Relaxed structures: Zn0.125Cd0.875Te/MgS0.3125Te0.6875 on Zn0.25Cd0.75Te(001)

Each layer is strained to the substrate's lattice, and an alloy is one quasirandom cell.

Bulk MgS0.3125Te0.6875, strained in its (001) plane (16 Mg, 5 S and 11 Te atoms), relaxed in r2SCAN+rVV10:
32
Lattice="9.0764 0 0 0 9.0764 0 0 0 11.657" pbc="T T T"
Mg 0.001 4.542 0.798
Mg 4.537 4.537 0.852
Mg 0.2 9.045 0.915
Mg 4.332 -0.001 0.991
Te 2.238 4.571 2.401
Te 6.837 4.587 2.403
S 2.228 9.043 2.38
Te 6.842 9.024 2.362
Mg 2.1 2.097 3.69
Mg 2.241 6.979 3.822
Mg 7.009 2.269 3.883
Mg 6.813 6.804 4.074
S 0.084 2.269 5.12
Te 4.483 2.28 5.096
S 0.072 6.815 5.1
S 4.455 6.806 5.071
Mg 0.031 9.069 6.211
Mg 0.204 4.565 6.3
Mg 4.504 8.896 6.37
Mg 4.338 4.731 6.453
S 2.236 4.573 7.799
Te 6.843 4.563 7.774
Te 6.846 9.052 7.812
Te 2.223 9.05 7.885
Mg 2.292 2.473 9.189
Mg 2.238 6.607 9.24
Mg 6.808 2.267 9.399
Mg 6.809 6.807 9.42
Te 0.078 2.243 10.91
Te 4.479 2.248 10.936
Te 0.052 6.815 10.919
Te 4.465 6.827 10.936

A superlattice of the two layers (20 Cd, 24 Mg, 9 S, 39 Te and 4 Zn atoms), relaxed in r2SCAN:
96
Lattice="9.0764 0 0 0 9.0764 0 0 0 37.1778" pbc="T T T"
Cd 0.013 4.556 0.605
Cd 4.536 4.686 0.673
Zn 9.06 9.068 0.703
Cd 4.571 8.959 0.852
Te 6.834 4.465 2.345
Te 2.249 4.579 2.307
Te 2.139 9.051 2.286
Te 6.951 0.074 2.374
Cd 2.265 2.265 3.934
Zn 6.838 2.276 3.914
Cd 2.211 6.827 4.006
Cd 6.861 6.799 3.965
Te 4.656 2.275 5.486
Te 8.979 2.287 5.523
Te 4.545 6.805 5.604
Te 9.065 6.799 5.71
Cd 4.556 0.034 7.246
Cd 9.059 0.06 7.284
Cd 4.559 4.508 7.272
Cd 9.064 4.484 7.314
Te 2.276 0.018 8.943
Te 6.799 0.009 8.969
Te 2.273 4.53 8.978
Te 6.809 4.535 9.004
Cd 2.239 2.26 10.671
Cd 6.833 2.255 10.675
Cd 2.236 6.827 10.673
Cd 6.831 6.827 10.672
Te 4.539 2.281 12.304
Te 4.546 6.792 12.331
Te 9.07 2.183 12.406
Te 9.058 6.906 12.431
Cd 4.562 0.016 13.978
Zn 9.051 0.023 13.978
Cd 4.591 4.516 14.023
Cd 9.028 4.529 14.022
Te 2.168 0.011 15.492
Te 6.903 0.103 15.593
Te 2.275 4.528 15.628
Te 6.806 4.427 15.79
Cd 2.284 6.85 17.214
Cd 2.26 2.225 17.261
Zn 6.832 2.185 17.287
Cd 6.795 6.881 17.261
Te 4.629 2.175 18.846
Te 8.995 2.188 18.87
Te 0.024 6.867 18.891
Te 4.515 6.883 18.948
Mg 4.56 4.504 20.407
Mg 9.058 4.543 20.367
Mg 0.159 9.043 20.607
Mg 4.377 0.023 20.676
Te 2.244 4.543 21.958
Te 6.837 4.571 22.024
S 2.23 9.048 22.022
Te 6.845 9.031 22.1
Mg 2.087 2.101 23.343
Mg 2.25 6.948 23.453
Mg 7.013 2.294 23.593
Mg 6.83 6.768 23.734
S 4.453 6.791 24.74
S 0.095 2.268 24.818
Te 4.468 2.28 24.775
S 0.094 6.796 24.774
Mg 0.038 9.05 25.929
Mg 0.213 4.561 26.017
Mg 4.332 4.724 26.14
Mg 4.506 8.883 26.055
S 2.242 4.574 27.508
Te 6.837 4.57 27.484
Te 6.839 9.042 27.536
Te 2.237 9.045 27.606
Mg 2.281 2.484 28.917
Mg 2.25 6.595 28.971
Mg 6.795 2.275 29.122
Mg 6.802 6.798 29.174
Te 0.072 2.273 30.646
Te 4.462 2.291 30.685
Te 0.063 6.793 30.655
Te 4.455 6.787 30.7
Mg 0.01 4.55 32.249
Mg 4.293 0.006 32.349
Mg 0.224 9.047 32.283
Mg 4.512 4.534 32.357
Te 6.831 9.04 33.638
S 2.22 9.04 33.783
Te 2.201 4.579 33.941
Te 6.858 4.582 33.893
Mg 2.043 2.038 35.169
Mg 7.042 2.177 35.278
Mg 2.224 7.04 35.341
Mg 6.836 6.92 35.434
Te 4.515 2.218 36.461
S 4.525 6.886 36.478
S 0.031 2.076 36.615
S 0.002 7.011 36.609
